Relaxed structures: P42/mnm MgF2(110) on P42/mnm TiO2(110)

3 cells of MgF2(110) on 3 of TiO2(110), with [1-11] along [1-11]; the film is strained by +1.3% and −3.5% in the plane and +1.1% along its normal. The learned potential PET-MAD placed the film on the substrate, for up to three pairs of terminations. DFT then relaxed up to 6 Å on each side of the interface, with the rest of the substrate held and the rest of the film rigid, and the same atoms of each slab alone.

The interface (72 F, 36 Mg, 72 O and 36 Ti atoms), relaxed in r2SCAN+rVV10:
216
Lattice="2.9574 6.4877 0 -5.9148 6.4877 0 0 0 51.84" pbc="T T F"
O -5.905 6.484 6.624
O -2.947 6.484 6.624
O 0.01 6.484 6.624
Ti -4.418 6.491 7.686
Ti -1.461 6.491 7.686
Ti 1.497 6.491 7.686
O -1.474 2.026 7.751
O -1.473 4.46 7.757
O 1.485 4.46 7.757
O -4.431 8.514 7.751
O -1.474 8.514 7.751
O -1.473 10.948 7.757
Ti -2.954 3.245 8.079
Ti 0.004 3.245 8.079
Ti -2.954 9.732 8.079
O 0 0.003 9.162
O -2.957 6.491 9.162
O 0 6.491 9.162
O 0 3.242 9.876
O -2.957 9.73 9.876
O 0 9.73 9.876
Ti -5.903 6.487 11.014
Ti -2.946 6.487 11.014
Ti 0.012 6.487 11.014
O -4.437 5.187 11.123
O -1.48 5.187 11.123
O 1.478 5.187 11.123
O -4.437 7.786 11.123
O -1.479 7.786 11.123
O 1.478 7.786 11.123
Ti -1.479 3.243 11.235
Ti 1.478 3.243 11.235
Ti -1.479 9.731 11.235
O -2.957 3.244 12.41
O 0 3.244 12.41
O -2.957 9.732 12.41
O 0 0 13.114
O -2.957 6.488 13.114
O 0 6.488 13.114
O -1.479 1.974 14.384
Ti -2.957 3.244 14.384
Ti 0 3.244 14.384
O -1.479 4.514 14.384
O 1.479 4.514 14.384
Ti -4.436 6.488 14.384
Ti -1.479 6.488 14.384
Ti 1.479 6.488 14.384
O -4.436 8.462 14.384
O -1.479 8.462 14.384
Ti -2.957 9.732 14.384
O -1.479 11.001 14.384
O 0 0 15.654
O -2.957 6.488 15.654
O 0 6.488 15.654
O -2.957 3.244 16.358
O 0 3.244 16.358
O -2.957 9.732 16.358
Ti 0 0 17.628
Ti -1.479 3.244 17.628
Ti 1.479 3.244 17.628
O -4.436 5.218 17.628
O -1.479 5.218 17.628
O 1.479 5.218 17.628
Ti -2.957 6.488 17.628
Ti 0 6.488 17.628
O -4.436 7.758 17.628
O -1.479 7.758 17.628
O 1.479 7.758 17.628
Ti -1.479 9.732 17.628
O -2.957 3.244 18.898
O 0 3.244 18.898
O -2.957 9.732 18.898
O 0 0 19.602
O -2.957 6.488 19.602
O 0 6.488 19.602
Ti -4.42 6.468 20.825
Ti -1.464 6.457 20.828
Ti 1.493 6.452 20.827
O -1.473 1.961 20.864
Ti -2.927 3.221 20.912
Ti 0.024 3.217 20.942
O -1.474 4.531 20.861
O 1.469 4.527 20.863
O -4.446 8.443 20.864
O -1.478 8.454 20.872
Ti -2.929 9.714 20.912
O -1.486 11.008 20.87
O -2.958 6.486 22.12
O 0.001 6.513 22.145
O -2.96 12.948 22.147
O -2.911 3.263 22.819
O -3.018 9.709 22.822
O -0.01 3.248 22.857
O -4.414 5.215 24.047
Ti -2.923 6.481 24.006
Ti 0.047 6.572 24.021
O -1.497 7.758 24.049
Ti -2.944 12.891 24.02
O 1.396 5.232 24.109
O 1.563 7.746 24.104
Ti -1.435 9.73 24.126
Ti -1.429 3.261 24.224
O -1.437 5.26 24.235
O -4.482 7.718 24.229
Ti -4.393 9.704 24.229
O 0.006 3.243 25.412
O -0.065 9.671 25.362
O -2.886 9.79 25.361
F -2.974 6.49 25.927
F 0.201 7.15 26.117
F -3.145 12.313 26.116
Mg -0.393 8.65 27.33
Mg -2.555 10.809 27.329
F 0.026 1.314 27.497
Mg 0.005 3.243 27.5
F -0.02 5.171 27.495
Mg 1.483 6.486 27.475
F -1.921 3.507 27.592
Mg -1.993 5.473 27.562
Mg -3.916 7.497 27.561
F -3.985 9.464 27.59
F -3.985 5.529 27.758
F -1.92 7.439 27.754
F -1.477 9.726 28.569
F 2.408 5.349 28.726
F 0.555 7.621 28.727
F 0.004 3.243 29.477
F -1.941 5.417 29.501
F -3.965 7.555 29.501
F -0.508 0.861 30.745
F -2.486 3.038 30.726
F -4.452 5.183 30.729
F 0.513 5.622 30.747
Mg 0.496 7.574 30.74
F -1.458 7.788 30.73
Mg -1.476 9.729 30.673
F -3.423 9.933 30.727
Mg -3.449 11.885 30.74
Mg 0.984 2.162 30.772
Mg -0.979 4.321 30.773
Mg -2.955 6.485 30.777
F 0.002 3.241 32.066
F -1.97 5.403 32.066
F -3.942 7.566 32.066
F 0.495 7.567 32.737
F -1.477 9.73 32.737
F -3.448 11.893 32.737
F 0.014 1.293 34.044
Mg 0.001 3.243 34.041
F -1.958 3.456 34.044
F -0.01 5.193 34.04
Mg -1.97 5.406 34.041
F -3.929 5.618 34.044
Mg 1.481 6.486 34.041
F -1.982 7.356 34.04
Mg -3.942 7.569 34.041
Mg -0.49 8.649 34.041
F -3.954 9.519 34.04
Mg -2.462 10.811 34.041
F 0.494 7.566 35.345
F -1.477 9.728 35.345
F -3.449 11.891 35.345
F 0.002 3.242 36.016
F -1.97 5.405 36.016
F -3.941 7.567 36.016
F -0.503 0.868 37.319
F -2.475 3.031 37.319
Mg -0.983 4.324 37.319
F -4.447 5.193 37.319
F 0.507 5.618 37.322
Mg -2.955 6.486 37.319
Mg 0.494 7.569 37.319
F -1.465 7.781 37.322
Mg -4.927 8.649 37.319
Mg -1.477 9.731 37.319
F -3.436 9.943 37.322
Mg -3.449 11.894 37.319
F 0.002 3.241 38.623
F -1.97 5.403 38.623
F -3.942 7.566 38.623
F 0.495 7.567 39.294
F -1.477 9.73 39.294
F -3.448 11.893 39.294
F 0.01 1.285 40.609
Mg 0 3.241 40.65
F -1.961 3.447 40.609
F -0.01 5.196 40.61
Mg -1.972 5.403 40.65
F -3.933 5.61 40.609
Mg 1.48 6.485 40.567
F -1.982 7.359 40.61
Mg -3.944 7.566 40.65
Mg -0.492 8.647 40.567
F -3.953 9.521 40.61
Mg -2.464 10.81 40.567
F 0.498 7.569 41.883
F -1.474 9.731 41.883
F -3.446 11.894 41.883
F 0.002 3.24 42.634
F -1.97 5.402 42.634
F -3.942 7.565 42.634
Mg 0.493 7.567 43.791
Mg -1.478 9.73 43.791
Mg -3.45 11.892 43.791
F -0.55 0.832 44.017
F -2.521 2.994 44.017
F -4.493 5.157 44.017
F 0.551 5.652 44.007
F -1.421 7.815 44.007
F -3.392 9.977 44.007
Mg -0.984 4.321 44.053
Mg -2.955 6.484 44.053
Mg -4.927 8.646 44.053
F 0.008 3.244 45.236
F -1.964 5.407 45.236
F -3.935 7.57 45.236

The strained slab of P42/mnm MgF2(110) alone (72 F and 36 Mg atoms), relaxed in r2SCAN+rVV10:
108
Lattice="2.9574 6.4877 0 -5.9148 6.4877 0 0 0 33.6" pbc="T T F"
F 2.457 5.405 7.248
F 0.485 7.568 7.248
F -1.486 9.73 7.248
Mg 1.47 6.485 8.416
Mg -0.502 8.648 8.416
Mg -2.474 10.81 8.416
F 0.05 1.327 8.477
F -1.922 3.489 8.477
F -0.067 5.155 8.473
F -3.894 5.652 8.477
F -2.039 7.318 8.473
F -4.011 9.48 8.473
Mg -0.009 3.241 8.678
Mg -1.98 5.403 8.678
Mg -3.952 7.566 8.678
F 2.454 5.403 9.847
F 0.483 7.565 9.847
F -1.489 9.728 9.847
F -0.008 3.242 10.595
F -1.979 5.404 10.595
F -3.951 7.567 10.595
Mg 2.456 5.404 11.827
Mg 0.484 7.566 11.827
Mg -1.488 9.729 11.827
F -0.512 0.873 11.869
Mg 0.977 2.16 11.909
F -2.484 3.035 11.869
Mg -0.994 4.322 11.909
F -4.455 5.198 11.869
F 0.495 5.61 11.871
Mg -2.966 6.485 11.909
F -1.477 7.773 11.871
F -3.449 9.935 11.871
F -0.009 3.241 13.187
F -1.981 5.403 13.187
F -3.952 7.566 13.187
F 2.456 5.405 13.857
F 0.484 7.567 13.857
F -1.487 9.73 13.857
F 0.003 1.293 15.164
Mg -0.009 3.243 15.161
F -1.968 3.456 15.164
F -0.021 5.193 15.16
Mg -1.981 5.406 15.161
F -3.94 5.618 15.164
Mg 1.47 6.486 15.161
F -1.993 7.356 15.16
Mg -3.953 7.568 15.161
Mg -0.501 8.649 15.161
F -3.964 9.518 15.16
Mg -2.473 10.811 15.161
F 2.455 5.403 16.465
F 0.484 7.566 16.465
F -1.488 9.728 16.465
F -0.009 3.242 17.136
F -1.98 5.405 17.136
F -3.952 7.567 17.136
F -0.514 0.868 18.439
Mg 0.978 2.161 18.439
F -2.486 3.031 18.439
Mg -0.994 4.324 18.439
F -4.457 5.193 18.439
Mg 2.455 5.406 18.439
F 0.496 5.618 18.442
Mg -2.966 6.486 18.439
Mg 0.484 7.568 18.439
F -1.475 7.781 18.442
Mg -1.488 9.731 18.439
F -3.447 9.943 18.442
F -0.009 3.241 19.743
F -1.981 5.403 19.743
F -3.952 7.566 19.743
F 2.456 5.405 20.414
F 0.484 7.567 20.414
F -1.487 9.73 20.414
F 0 1.285 21.729
F -1.972 3.447 21.729
F -0.021 5.196 21.73
F -3.944 5.61 21.729
Mg 1.469 6.485 21.687
F -1.992 7.359 21.73
Mg -0.503 8.647 21.687
F -3.964 9.521 21.73
Mg -2.474 10.81 21.687
Mg -0.011 3.241 21.77
Mg -1.983 5.403 21.77
Mg -3.954 7.566 21.77
F 2.459 5.406 23.003
F 0.487 7.568 23.003
F -1.485 9.731 23.003
F -0.009 3.24 23.754
F -1.981 5.402 23.754
F -3.952 7.565 23.754
Mg 2.454 5.405 24.912
Mg 0.483 7.567 24.912
Mg -1.489 9.73 24.912
F -0.56 0.832 25.137
F -2.532 2.994 25.137
F -4.504 5.157 25.137
F 0.54 5.652 25.127
F -1.431 7.815 25.127
F -3.403 9.977 25.127
Mg 0.977 2.159 25.173
Mg -0.995 4.321 25.173
Mg -2.966 6.484 25.173
F -0.003 3.244 26.356
F -1.974 5.407 26.356
F -3.946 7.57 26.356
